Relaxed structures: LiCaAlP2

In LiCaAlP2, every P atom was replaced by As or Sb. Each began in the structure of LiCaAlP2, and the atoms and the lattice relaxed within its symmetry.

LiCaAlP2 (Pmmm), relaxed in PBE (VASP):
{"group": "Pmmm", "cell": {"a": 3.902, "b": 5.075, "c": 5.98}, "sites": [["Al", "1f", 0.5, 0.5, 0], ["Ca", "1c", 0, 0, 0.5], ["Li", "1h", 0.5, 0.5, 0.5], ["P", "2r", 0, 0.5, 0.2472]]}

LiCaAlAs2 (Pmmm), held on the lattice of LiCaAlP2, relaxed in PBE (VASP):
{"group": "Pmmm", "cell": {"a": 3.817, "b": 5.012, "c": 6.253}, "sites": [["Al", "1f", 0.5, 0.5, 0], ["As", "2r", 0, 0.5, 0.2509], ["Ca", "1c", 0, 0, 0.5], ["Li", "1h", 0.5, 0.5, 0.5]]}
